Relaxed structures from a DFT study of one triplet O2 molecule in porous organosilicate glass (SiCOH) with two methyl groups to three Si (modelled as Si27C18O45H54)

They can include metastable forms, forms that only their symmetry keeps from distorting, and reference structures, such as a clean host or a free molecule. Many lattices were held, and may come from another functional. Learned potentials proposed many of the starting structures, and made any amorphous part.

A cell of the film with one added O2 (18 C, 54 H, 47 O and 27 Si atoms, net moment 2 μB), relaxed in r2SCAN+rVV10:
146
Lattice="13.3844 -0.1208 0.0651 -0.1024 13.5384 -0.6705 0.1121 -0.6492 11.4552" pbc="T T T"
H 0.462 6.913 0.241
C 0.887 7.921 0.187
C 7.528 11.951 0.174
O 10.357 12.137 0.199
O 6.125 4.785 0.334
H 11.255 5.254 0.307
H 7.532 10.869 0.343
H 2.71 0.246 0.369
Si 8.511 2.01 0.513
H 0.114 8.642 0.47
Si 11.824 11.518 0.512
H 1.845 12.393 0.465
H 6.607 12.357 0.604
C 2.606 13.165 0.602
H 3.582 12.674 0.663
O 12.235 1.337 0.772
O 5.079 1.605 0.87
H 1.695 7.97 0.918
Si 9.017 12.726 0.924
O 12.692 12.623 1.34
O 9.106 0.807 1.407
O 11.726 10.177 1.399
O 7.892 3.155 1.472
H 1.758 10.464 1.533
O 0.489 4.545 1.683
Si 6.719 4.265 1.758
Si 12.741 0.712 2.171
H 8.23 6.135 2.178
H 2.831 9.24 2.216
Si 4.973 2 2.445
O 12.91 4.084 2.425
C 2.3 10.17 2.435
O 0.837 1.378 2.464
H 11.136 7.337 2.47
H 9.645 8.291 2.477
O 9.086 12.387 2.507
O 5.519 3.531 2.599
H 3.051 10.941 2.637
Si 2.304 0.706 2.705
C 7.404 5.665 2.721
O 3.403 1.903 2.866
H 6.639 6.425 2.905
C 10.603 8.143 2.987
Si 11.582 9.698 2.957
H 7.033 0.85 3.163
O 11.704 1.137 3.332
H 5.605 -0.161 3.473
C 5.988 0.866 3.488
O 13.063 9.444 3.558
H 7.787 5.324 3.687
O 10.84 10.874 3.799
Si 1.191 9.979 3.899
H 2.031 5.383 4.022
H 10.394 7.813 4.009
Si 9.699 12.023 3.969
O 2.239 -0.102 4.125
H 4.756 8.358 4.155
H 5.975 1.212 4.527
H 3.488 4.514 4.515
Si 1.118 12.965 4.628
H 4.653 10.052 4.66
H 7.869 10.558 4.704
H 1.888 3.807 4.796
C 2.458 4.742 4.803
O 1.162 11.362 4.756
Si 11.796 0.726 4.915
O 1.766 8.823 4.888
O 13.105 -0.227 5.038
C 4.624 9.019 5.018
C 8.359 11.458 5.089
H 7.597 12.236 5.196
O 10.494 -0.183 5.275
H 12.259 7.567 5.537
H 12.712 2.867 5.627
H 3.447 2.471 5.74
H 5.478 8.871 5.687
Si 3.044 8.614 5.878
C 11.927 2.198 5.996
H 10.996 2.77 6.045
H 4.176 11.994 5.986
H 4.434 1.066 6.131
H 8.755 11.233 6.085
O 3.075 7.066 6.332
Si 2.338 5.619 6.41
H 5.585 12.965 6.464
C 3.836 1.872 6.566
C 12.335 7.92 6.569
H 12.951 8.823 6.563
O 1.662 0.049 6.708
O 0.766 5.826 6.774
C 4.903 12.172 6.786
H 11.332 8.183 6.917
H 5.489 11.257 6.914
H 12.204 1.907 7.014
H 4.489 2.508 7.172
O 2.86 9.542 7.192
H 11.74 11.991 7.188
H 9.753 0.774 7.405
Si 2.496 1.13 7.581
O 3.086 4.81 7.619
Si 13.06 6.614 7.638
H 11.225 10.393 7.754
O 1.435 2.236 8.132
O 11.847 5.64 8.145
C 11.521 11.394 8.08
H 8.364 1.555 8.19
H 7.451 3.935 8.213
C 9.274 0.972 8.368
O 0.831 10.716 8.366
Si 4.076 12.633 8.369
Si 2.331 10.15 8.586
H 10.673 11.851 8.598
H 8.965 0.014 8.798
O 3.122 0.318 8.848
O 10.744 3.349 8.949
O 0.42 7.389 8.869
O 3.327 11.347 9.023
Si 3.287 4.996 9.218
Si 12.983 11.312 9.189
C 7.517 4.257 9.257
Si 11.792 4.537 9.337
H 7.653 5.344 9.257
O 13.29 3.913 9.433
Si 10.396 1.865 9.514
Si 1.135 3.01 9.525
O 4.824 4.799 9.638
O 2.809 6.471 9.64
O 0.084 12.918 9.599
O 11.806 1.065 9.68
H 8.413 3.816 9.695
O 2.302 9.028 9.752
Si 1.632 7.552 9.944
O 5.552 2.274 10.035
O 2.43 3.852 9.991
O 5.308 -0.392 10.087
Si 6 3.845 10.203
O 12.646 10.488 10.567
H 7.6 11.478 10.55
Si 12.97 0.697 10.736
O 0.774 1.912 10.655
Si 5.853 0.904 10.859
C 11.245 5.299 10.923
H 10.18 5.548 10.854
O 7.46 0.748 11.013
O 9.744 2.016 11.007
H 11.789 6.221 11.146

A cell of the film with one added O2 (18 C, 54 H, 47 O and 27 Si atoms, net moment 2 μB), relaxed in r2SCAN+rVV10:
146
Lattice="13.3844 -0.1208 0.0651 -0.1024 13.5384 -0.6705 0.1121 -0.6492 11.4552" pbc="T T T"
H 0.439 6.913 0.237
C 0.858 7.923 0.174
C 7.536 11.953 0.177
O 10.366 12.142 0.199
O 6.122 4.782 0.347
H 11.283 5.355 0.275
H 7.54 10.872 0.347
H 2.72 0.253 0.385
H 0.08 8.642 0.449
Si 8.506 2.013 0.522
Si 11.831 11.519 0.511
H 1.856 12.398 0.477
H 6.616 12.36 0.61
C 2.615 13.172 0.618
H 3.591 12.683 0.681
O 12.233 1.343 0.794
O 5.08 1.609 0.894
H 1.665 7.985 0.907
Si 9.025 12.729 0.925
O 12.704 12.62 1.34
O 9.113 0.811 1.411
O 11.731 10.177 1.396
O 7.884 3.149 1.49
H 1.752 10.463 1.526
Si 6.716 4.267 1.773
Si 12.747 0.707 2.184
H 8.264 6.105 2.195
H 2.827 9.232 2.192
O 10.832 3.893 2.384
H 11.171 7.323 2.435
C 2.301 10.162 2.422
O 0.84 1.378 2.482
Si 4.977 2.005 2.469
H 9.67 8.26 2.454
O 9.097 12.385 2.506
O 5.518 3.539 2.62
H 3.055 10.931 2.621
Si 2.308 0.708 2.723
C 7.413 5.667 2.727
O 3.409 1.902 2.894
H 6.664 6.451 2.878
Si 11.588 9.685 2.95
C 10.63 8.116 2.963
H 7.047 0.868 3.18
O 11.709 1.114 3.352
H 5.628 -0.157 3.48
C 6.002 0.873 3.506
O 10.429 4.065 3.527
O 13.069 9.443 3.555
H 7.765 5.336 3.708
O 10.829 10.846 3.797
Si 1.201 9.969 3.893
H 2.085 5.388 4.012
H 10.423 7.77 3.98
Si 9.697 12.003 3.968
O 2.244 -0.106 4.139
H 4.769 8.354 4.166
H 5.987 1.207 4.548
H 3.542 4.53 4.529
Si 1.127 12.948 4.64
H 4.661 10.052 4.656
H 7.849 10.547 4.676
H 1.943 3.812 4.783
C 2.505 4.751 4.799
O 1.184 11.345 4.761
Si 11.8 0.697 4.934
O 1.779 8.807 4.874
C 4.633 9.022 5.023
O 13.109 -0.256 5.053
C 8.343 11.44 5.073
H 7.586 12.224 5.179
O 10.497 -0.212 5.288
H 12.268 7.583 5.511
H 12.71 2.839 5.659
H 5.485 8.881 5.695
H 3.444 2.48 5.77
Si 3.05 8.617 5.878
C 11.932 2.161 6.026
H 4.182 11.988 6.008
H 4.423 1.063 6.135
H 11 2.728 6.092
H 8.728 11.205 6.07
O 3.088 7.074 6.348
Si 2.355 5.623 6.406
C 12.344 7.923 6.548
H 5.584 12.969 6.485
C 3.834 1.867 6.585
H 12.962 8.826 6.554
O 1.665 0.034 6.721
O 0.776 5.826 6.744
C 4.907 12.173 6.808
H 11.34 8.185 6.897
H 5.499 11.262 6.938
H 12.222 1.858 7.038
H 4.494 2.49 7.196
O 2.849 9.556 7.182
H 11.736 12.022 7.196
H 9.745 0.767 7.417
Si 2.492 1.12 7.595
O 3.085 4.812 7.624
Si 13.06 6.604 7.605
H 11.23 10.413 7.741
O 1.423 2.222 8.14
O 11.845 5.62 8.086
C 11.519 11.412 8.08
H 8.354 1.552 8.194
H 7.427 3.927 8.218
C 9.264 0.971 8.378
O 0.827 10.736 8.36
Si 4.072 12.629 8.388
Si 2.32 10.154 8.581
H 10.666 11.858 8.602
H 8.955 0.014 8.812
O 3.116 0.312 8.865
O 10.731 3.352 8.947
O 0.405 7.366 8.852
O 3.323 11.339 9.034
Si 3.277 4.997 9.225
Si 12.98 11.326 9.191
C 7.499 4.253 9.26
Si 11.782 4.545 9.304
H 7.628 5.341 9.254
O 13.278 3.917 9.416
Si 10.383 1.87 9.521
Si 1.119 3.012 9.523
O 2.797 6.471 9.647
O 0.076 12.929 9.612
O 11.791 1.07 9.698
H 8.4 3.82 9.695
O 4.81 4.797 9.658
O 2.275 9.023 9.736
Si 1.61 7.545 9.932
O 2.414 3.853 9.989
O 5.297 -0.397 10.116
O 5.54 2.269 10.054
Si 5.988 3.841 10.217
O 12.648 10.49 10.563
H 7.604 11.48 10.553
O 0.755 1.928 10.665
Si 12.959 0.707 10.753
H 10.166 5.572 10.804
Si 5.845 0.902 10.88
C 11.239 5.359 10.865
O 7.453 0.746 11.028
O 9.728 2.03 11.012
H 11.76 6.304 11.038

A cell of the film with one added O2 (18 C, 54 H, 47 O and 27 Si atoms, net moment 2 μB), relaxed in r2SCAN+rVV10:
146
Lattice="13.3844 -0.1208 0.0651 -0.1024 13.5384 -0.6705 0.1121 -0.6492 11.4552" pbc="T T T"
H 0.482 6.92 0.239
C 0.892 7.934 0.17
C 7.538 11.959 0.168
O 10.365 12.154 0.183
O 6.109 4.77 0.33
H 11.328 5.275 0.293
O 5.295 7.887 0.317
H 7.543 10.878 0.345
H 2.722 0.246 0.365
H 0.108 8.647 0.44
Si 8.52 2.023 0.515
Si 11.829 11.533 0.505
H 1.847 12.396 0.453
H 6.615 12.366 0.594
C 2.611 13.164 0.597
H 3.584 12.667 0.661
O 12.241 1.345 0.766
O 5.08 1.615 0.861
H 1.698 8.007 0.902
Si 9.027 12.737 0.916
O 4.411 7.375 0.991
O 12.692 12.635 1.344
O 9.113 0.82 1.41
O 11.722 10.189 1.388
O 7.901 3.171 1.472
H 1.755 10.476 1.526
Si 6.714 4.268 1.755
H 8.174 6.187 2.147
Si 12.749 0.725 2.166
H 2.825 9.249 2.208
Si 4.982 1.994 2.441
H 11.042 7.369 2.44
C 2.293 10.177 2.429
O 0.847 1.385 2.456
H 9.586 8.371 2.505
O 9.103 12.388 2.497
O 5.527 3.524 2.605
H 3.041 10.949 2.639
Si 2.308 0.703 2.7
C 7.377 5.687 2.707
O 3.416 1.89 2.872
H 6.59 6.42 2.91
Si 11.577 9.71 2.945
C 10.553 8.184 2.983
H 7.051 0.849 3.144
O 11.714 1.162 3.324
H 5.63 -0.175 3.445
C 6.006 0.855 3.47
O 13.056 9.413 3.531
H 7.792 5.357 3.664
O 10.877 10.907 3.796
Si 1.174 9.977 3.884
H 2.095 5.4 3.992
H 10.364 7.848 4.006
Si 9.719 12.04 3.961
O 2.234 -0.112 4.117
H 4.722 8.366 4.11
H 5.992 1.19 4.512
H 3.537 4.531 4.528
H 4.654 10.055 4.636
Si 1.112 12.968 4.624
H 7.906 10.553 4.698
O 1.11 11.363 4.733
H 1.931 3.823 4.758
C 2.498 4.758 4.784
Si 11.794 0.763 4.912
O 1.758 8.833 4.881
C 4.615 9.019 4.984
O 13.111 -0.172 5.06
C 8.383 11.462 5.08
H 7.611 12.23 5.182
O 10.496 -0.155 5.263
H 12.253 7.591 5.527
H 12.677 2.921 5.617
H 5.478 8.85 5.636
H 3.447 2.466 5.733
Si 3.042 8.626 5.863
C 11.899 2.242 5.985
H 10.96 2.802 6.03
H 4.197 11.993 5.984
H 4.45 1.071 6.12
H 8.78 11.247 6.078
O 3.072 7.082 6.331
Si 2.344 5.63 6.391
H 5.606 12.964 6.461
C 3.845 1.87 6.557
C 12.34 7.933 6.562
H 12.956 8.836 6.559
O 1.694 0.019 6.707
O 0.766 5.828 6.738
C 4.925 12.17 6.783
H 11.339 8.193 6.923
H 5.512 11.255 6.908
H 12.177 1.958 7.004
H 4.494 2.512 7.161
O 2.87 9.564 7.171
H 11.765 11.999 7.176
H 9.745 0.796 7.4
Si 2.513 1.116 7.574
O 3.084 4.821 7.604
Si 13.068 6.615 7.614
H 11.243 10.404 7.743
O 1.443 2.217 8.12
O 11.853 5.644 8.121
C 11.539 11.405 8.069
H 8.359 1.566 8.199
H 7.491 3.952 8.226
C 9.272 0.986 8.368
O 0.846 10.727 8.365
Si 4.097 12.63 8.366
Si 2.345 10.156 8.574
H 10.689 11.866 8.581
H 8.97 0.024 8.794
O 3.145 0.317 8.845
O 0.438 7.378 8.845
O 10.748 3.36 8.946
O 3.346 11.345 9.021
Si 3.294 4.996 9.203
Si 12.997 11.326 9.184
C 7.531 4.269 9.273
Si 11.806 4.543 9.316
H 7.649 5.359 9.281
O 13.304 3.915 9.391
Si 10.399 1.875 9.512
Si 1.142 3.008 9.502
O 4.832 4.793 9.619
O 2.824 6.469 9.641
O 0.095 12.932 9.59
O 11.808 1.073 9.673
H 8.426 3.842 9.727
O 2.316 9.024 9.73
Si 1.642 7.55 9.927
O 5.562 2.268 10.017
O 2.438 3.848 9.969
O 5.328 -0.398 10.087
Si 6.004 3.839 10.194
H 7.612 11.478 10.543
O 0.773 1.929 10.646
O 12.659 10.505 10.563
Si 12.975 0.709 10.729
Si 5.862 0.906 10.854
C 11.282 5.311 10.908
H 10.211 5.536 10.864
O 7.468 0.757 11.018
O 9.751 2.027 11.007
H 11.812 6.245 11.11

A cell of the film with one added O2 (18 C, 54 H, 47 O and 27 Si atoms, net moment 2 μB), relaxed in r2SCAN+rVV10:
146
Lattice="13.3844 -0.1208 0.0651 -0.1024 13.5384 -0.6705 0.1121 -0.6492 11.4552" pbc="T T T"
H 11.692 6.845 -0.268
C 0.876 7.933 0.199
C 7.521 11.952 0.182
O 10.349 12.14 0.207
H 11.228 5.23 0.321
H 0.454 6.924 0.258
H 7.522 10.87 0.348
H 2.709 0.253 0.383
O 6.097 4.784 0.356
Si 8.503 2.007 0.528
H 0.1 8.653 0.476
Si 11.815 11.524 0.529
H 1.832 12.403 0.47
H 6.599 12.359 0.609
C 2.597 13.171 0.614
H 3.569 12.674 0.679
O 12.218 1.326 0.777
O 5.073 1.608 0.889
H 1.683 7.986 0.932
Si 9.009 12.725 0.936
O 9.096 0.808 1.429
O 11.711 10.18 1.411
O 12.677 12.627 1.366
O 7.88 3.157 1.479
H 1.745 10.482 1.545
O 0.634 4.567 1.66
Si 6.706 4.265 1.774
Si 12.729 0.719 2.181
O 12.945 4.092 2.199
H 8.215 6.14 2.176
H 2.815 9.25 2.219
C 2.285 10.18 2.446
O 0.827 1.386 2.467
Si 4.965 2 2.465
H 11.062 7.352 2.48
H 9.593 8.336 2.53
O 9.082 12.377 2.518
O 5.514 3.529 2.623
Si 2.291 0.711 2.716
C 7.402 5.664 2.731
H 3.036 10.948 2.655
O 3.395 1.903 2.884
H 6.638 6.42 2.935
C 10.561 8.167 3.014
Si 11.568 9.704 2.97
H 7.027 0.853 3.18
O 11.693 1.157 3.337
H 5.602 -0.164 3.488
C 5.981 0.864 3.506
O 13.05 9.422 3.558
H 7.805 5.319 3.688
O 10.857 10.897 3.816
Si 1.17 9.983 3.905
H 2.03 5.409 4.036
H 10.372 7.837 4.039
Si 9.701 12.032 3.981
O 2.219 -0.097 4.135
H 4.731 8.334 4.163
H 5.968 1.207 4.545
H 3.482 4.534 4.531
Si 1.098 12.976 4.641
H 4.655 10.03 4.667
H 7.887 10.55 4.726
H 1.88 3.823 4.79
C 2.449 4.758 4.812
O 1.111 11.371 4.751
Si 11.776 0.758 4.924
O 1.753 8.838 4.901
C 4.612 8.997 5.027
O 13.094 -0.176 5.07
C 8.367 11.458 5.106
H 7.597 12.228 5.208
O 10.479 -0.161 5.278
H 12.654 2.921 5.613
H 12.241 7.565 5.554
H 5.465 8.837 5.693
H 3.421 2.471 5.752
Si 3.028 8.619 5.891
C 11.88 2.243 5.991
H 10.94 2.8 6.034
H 4.174 11.992 6.004
H 4.424 1.079 6.148
H 8.766 11.244 6.103
Si 2.313 5.622 6.426
O 3.039 7.075 6.362
H 5.581 12.965 6.483
C 3.819 1.881 6.58
C 12.32 7.919 6.585
H 12.936 8.822 6.577
O 1.668 0.034 6.724
O 0.738 5.814 6.784
C 4.9 12.171 6.804
H 11.317 8.182 6.936
H 5.487 11.257 6.933
H 12.163 1.968 7.012
H 4.467 2.527 7.18
O 2.857 9.56 7.197
H 11.729 11.985 7.202
H 9.734 0.786 7.412
Si 2.487 1.126 7.597
O 3.061 4.814 7.635
Si 13.044 6.611 7.653
H 11.214 10.389 7.777
C 11.511 11.392 8.098
H 8.347 1.554 8.211
O 1.417 2.223 8.151
O 11.828 5.646 8.169
H 7.473 3.93 8.253
C 9.26 0.975 8.38
O 0.822 10.714 8.38
Si 4.07 12.633 8.386
Si 2.325 10.153 8.596
H 10.664 11.852 8.616
H 8.959 0.012 8.805
O 3.12 0.321 8.864
O 0.417 7.383 8.878
O 10.729 3.352 8.964
O 3.317 11.35 9.041
Si 3.273 4.993 9.234
Si 12.977 11.315 9.203
C 7.516 4.258 9.296
H 7.647 5.345 9.293
O 13.278 3.914 9.443
Si 11.778 4.537 9.355
Si 10.384 1.865 9.526
Si 1.12 3.008 9.539
O 4.812 4.789 9.643
O 0.08 12.923 9.601
O 11.797 1.068 9.684
O 2.802 6.466 9.67
H 8.405 3.824 9.755
O 2.299 9.024 9.755
O 2.417 3.847 10.005
Si 1.625 7.551 9.956
O 5.3 -0.396 10.109
O 5.549 2.268 10.052
Si 5.987 3.842 10.222
O 12.646 10.499 10.587
H 7.598 11.482 10.558
Si 12.958 0.697 10.743
O 0.756 1.918 10.676
Si 5.847 0.9 10.878
C 11.24 5.291 10.947
H 10.182 5.566 10.875
O 7.453 0.739 11.031
O 9.737 2.01 11.021

A cell of the film with one added O2 (18 C, 54 H, 47 O and 27 Si atoms, net moment 2 μB), relaxed in r2SCAN+rVV10:
146
Lattice="13.3844 -0.1208 0.0651 -0.1024 13.5384 -0.6705 0.1121 -0.6492 11.4552" pbc="T T T"
C 0.932 7.875 0.186
C 7.546 11.944 0.183
O 10.373 12.149 0.197
O 6.07 4.768 0.339
H 11.341 5.231 0.306
H 0.52 6.861 0.25
H 2.728 0.236 0.363
H 7.552 10.863 0.36
Si 8.518 2.001 0.51
H 0.154 8.587 0.479
Si 11.834 11.518 0.514
H 1.858 12.382 0.452
H 6.622 12.35 0.607
C 2.621 13.151 0.594
H 3.595 12.657 0.655
O 12.249 1.323 0.773
O 5.107 1.585 0.884
H 1.75 7.937 0.906
Si 9.032 12.727 0.931
O 9.108 0.81 1.425
O 7.886 3.16 1.443
O 11.722 10.174 1.394
O 12.705 12.615 1.352
H 1.76 10.448 1.52
Si 6.705 4.258 1.75
H 8.136 6.205 2.09
Si 12.76 0.705 2.172
H 2.839 9.231 2.207
H 11.052 7.35 2.449
C 2.3 10.157 2.425
O 0.858 1.368 2.461
Si 4.997 1.977 2.46
H 9.593 8.348 2.521
O 9.11 12.378 2.511
O 5.531 3.513 2.616
H 3.043 10.934 2.631
Si 2.32 0.685 2.702
C 7.398 5.668 2.694
O 3.429 1.87 2.881
H 6.613 6.372 2.982
C 10.563 8.164 2.994
Si 11.582 9.694 2.952
H 7.073 0.865 3.19
O 11.726 1.142 3.332
H 5.665 -0.183 3.466
C 6.023 0.852 3.501
O 13.063 9.4 3.534
H 7.897 5.321 3.603
O 10.88 10.887 3.804
Si 1.185 9.956 3.883
H 1.952 5.318 4.004
H 10.38 7.828 4.018
Si 9.727 12.024 3.973
O 2.246 -0.136 4.114
H 4.763 8.339 4.146
H 5.989 1.183 4.544
H 3.443 4.488 4.464
Si 1.127 12.944 4.624
H 4.66 10.031 4.657
H 7.91 10.545 4.713
O 1.128 11.34 4.736
H 1.87 3.752 4.806
C 2.418 4.699 4.78
Si 11.81 0.741 4.919
O 1.768 8.807 4.875
C 4.628 8.997 5.011
O 13.125 -0.198 5.061
C 8.392 11.451 5.095
H 7.623 12.222 5.199
O 10.51 -0.173 5.274
H 12.699 2.896 5.626
H 12.254 7.584 5.551
O 6.483 3.837 5.703
H 5.479 8.844 5.683
H 3.49 2.482 5.791
O 5.852 4.881 5.813
Si 3.044 8.587 5.863
C 11.919 2.219 5.993
H 10.982 2.781 6.039
H 4.218 11.97 5.993
H 4.471 1.061 6.145
H 8.789 11.233 6.092
O 3.077 7.032 6.294
Si 2.325 5.593 6.38
H 5.618 12.948 6.481
C 3.868 1.853 6.599
C 12.341 7.925 6.586
H 12.963 8.824 6.584
O 1.71 -0.002 6.704
O 0.758 5.818 6.754
C 4.94 12.149 6.797
H 11.342 8.192 6.945
H 5.533 11.238 6.924
H 12.198 1.932 7.012
H 4.517 2.465 7.233
O 2.857 9.501 7.186
H 11.77 11.985 7.183
H 9.759 0.774 7.398
Si 2.521 1.087 7.587
O 3.072 4.781 7.587
Si 13.063 6.602 7.636
H 11.247 10.39 7.752
O 1.444 2.183 8.128
O 11.847 5.629 8.139
C 11.547 11.391 8.076
H 8.369 1.538 8.196
H 7.551 3.869 8.281
C 9.284 0.96 8.365
O 0.852 10.702 8.375
Si 4.101 12.597 8.377
Si 2.346 10.117 8.584
H 10.699 11.853 8.592
H 8.984 -0.004 8.788
O 3.14 0.277 8.857
O 0.433 7.354 8.872
O 10.753 3.337 8.95
O 3.357 11.302 9.018
Si 3.299 4.966 9.182
Si 13.005 11.308 9.191
C 7.552 4.225 9.315
Si 11.81 4.519 9.325
H 7.664 5.315 9.286
O 13.31 3.894 9.386
Si 10.406 1.85 9.513
Si 1.147 2.986 9.505
O 4.841 4.755 9.579
O 2.836 6.444 9.614
O 0.107 12.914 9.596
O 11.817 1.052 9.678
H 8.432 3.819 9.815
O 2.314 8.996 9.75
Si 1.654 7.515 9.937
O 5.562 2.239 10.038
O 2.445 3.827 9.964
O 5.321 -0.428 10.108
Si 5.999 3.813 10.202
O 12.659 10.49 10.571
H 7.621 11.463 10.558
Si 12.983 0.689 10.736
O 0.777 1.914 10.656
Si 5.868 0.874 10.867
C 11.297 5.274 10.927
H 10.227 5.508 10.888
O 7.477 0.721 11.01
O 9.757 1.998 11.007
H 11.835 6.203 11.134

A cell of the film with one added O2 (18 C, 54 H, 47 O and 27 Si atoms, net moment 2 μB), relaxed in r2SCAN+rVV10:
146
Lattice="13.3844 -0.1208 0.0651 -0.1024 13.5384 -0.6705 0.1121 -0.6492 11.4552" pbc="T T T"
C 0.871 7.927 0.194
C 7.499 11.963 0.205
O 10.326 12.153 0.218
H 11.272 5.281 0.312
H 0.46 6.914 0.258
H 2.679 0.259 0.374
O 6.05 4.784 0.371
H 7.511 10.881 0.375
Si 8.487 2.02 0.519
H 0.089 8.64 0.473
Si 11.795 11.537 0.523
H 1.814 12.406 0.468
H 6.578 12.363 0.641
C 2.576 13.178 0.606
H 3.551 12.686 0.666
O 12.207 1.361 0.79
O 5.056 1.619 0.879
H 1.68 7.994 0.923
Si 8.989 12.744 0.947
O 12.663 12.643 1.349
O 9.077 0.826 1.43
O 11.704 10.195 1.409
O 7.867 3.176 1.463
H 1.738 10.473 1.539
Si 6.684 4.266 1.779
Si 12.715 0.731 2.186
H 8.18 6.152 2.181
H 2.817 9.254 2.222
C 2.282 10.182 2.441
O 0.812 1.393 2.479
Si 4.95 1.988 2.46
H 11.112 7.352 2.478
H 9.625 8.31 2.494
O 9.064 12.413 2.532
O 5.516 3.509 2.643
H 3.029 10.957 2.641
Si 2.277 0.716 2.712
C 7.372 5.667 2.738
O 3.38 1.908 2.878
H 6.603 6.416 2.948
C 10.585 8.159 2.999
Si 11.562 9.715 2.966
H 6.982 0.769 3.148
H 5.526 -0.204 3.441
O 11.685 1.154 3.355
C 5.94 0.811 3.478
O 13.044 9.464 3.566
H 7.781 5.323 3.693
O 10.817 10.888 3.809
Si 1.175 9.988 3.906
H 2.022 5.387 4.023
H 10.38 7.829 4.021
Si 9.681 12.038 3.989
O 2.219 -0.099 4.129
H 4.74 8.354 4.179
O 8.908 2.439 4.377
H 5.942 1.132 4.525
H 3.486 4.537 4.531
Si 1.103 12.969 4.636
H 4.629 10.053 4.663
H 7.841 10.582 4.723
H 1.894 3.811 4.798
C 2.45 4.753 4.808
O 1.159 11.366 4.773
Si 11.786 0.731 4.936
O 1.746 8.825 4.888
O 13.086 -0.237 5.042
C 4.602 9.025 5.034
C 8.341 11.476 5.111
H 7.586 12.261 5.224
O 10.481 -0.172 5.299
O 8.112 2.691 5.274
H 12.231 7.6 5.549
H 12.756 2.839 5.678
H 5.452 8.887 5.709
H 3.436 2.495 5.767
Si 3.018 8.623 5.888
C 11.954 2.184 6.038
H 4.156 11.997 5.996
H 4.415 1.08 6.139
H 11.042 2.782 6.11
H 8.738 11.244 6.104
O 3.049 7.077 6.349
Si 2.312 5.629 6.415
H 5.56 12.976 6.47
C 3.823 1.885 6.585
C 12.318 7.943 6.584
H 12.941 8.842 6.582
O 1.642 0.067 6.711
O 0.737 5.835 6.768
C 4.884 12.179 6.794
H 11.319 8.212 6.942
H 5.476 11.268 6.921
H 12.233 1.864 7.048
H 4.482 2.509 7.196
O 2.824 9.556 7.197
H 11.738 12.036 7.194
H 9.726 0.807 7.4
Si 2.478 1.139 7.592
O 3.054 4.818 7.626
Si 13.037 6.624 7.64
H 11.212 10.435 7.743
O 1.416 2.241 8.147
O 11.82 5.652 8.142
C 11.508 11.433 8.079
H 8.341 1.577 8.198
H 7.484 3.95 8.285
C 9.251 0.993 8.367
O 0.808 10.739 8.384
Si 4.056 12.637 8.378
Si 2.305 10.161 8.595
H 10.656 11.889 8.592
H 8.946 0.03 8.788
O 3.099 0.319 8.856
O 0.401 7.386 8.875
O 10.719 3.365 8.958
O 3.31 11.35 9.032
Si 3.266 5.006 9.224
Si 12.96 11.339 9.202
C 7.512 4.273 9.33
Si 11.771 4.552 9.337
H 7.641 5.361 9.334
O 13.27 3.93 9.425
Si 10.374 1.878 9.519
Si 1.112 3.025 9.533
O 4.804 4.802 9.635
O 2.796 6.483 9.648
O 0.063 12.94 9.622
O 11.786 1.083 9.689
H 8.396 3.838 9.799
O 2.274 9.036 9.758
Si 1.612 7.557 9.949
O 5.535 2.279 10.044
O 2.406 3.867 10.001
O 5.286 -0.387 10.098
Si 5.969 3.852 10.231
O 12.61 10.51 10.573
H 7.564 11.489 10.582
O 0.745 1.939 10.672
Si 12.945 0.72 10.754
Si 5.831 0.91 10.869
C 11.237 5.319 10.926
H 10.167 5.551 10.873
O 7.437 0.747 11.024
O 9.722 2.019 11.012
H 11.772 6.249 11.134
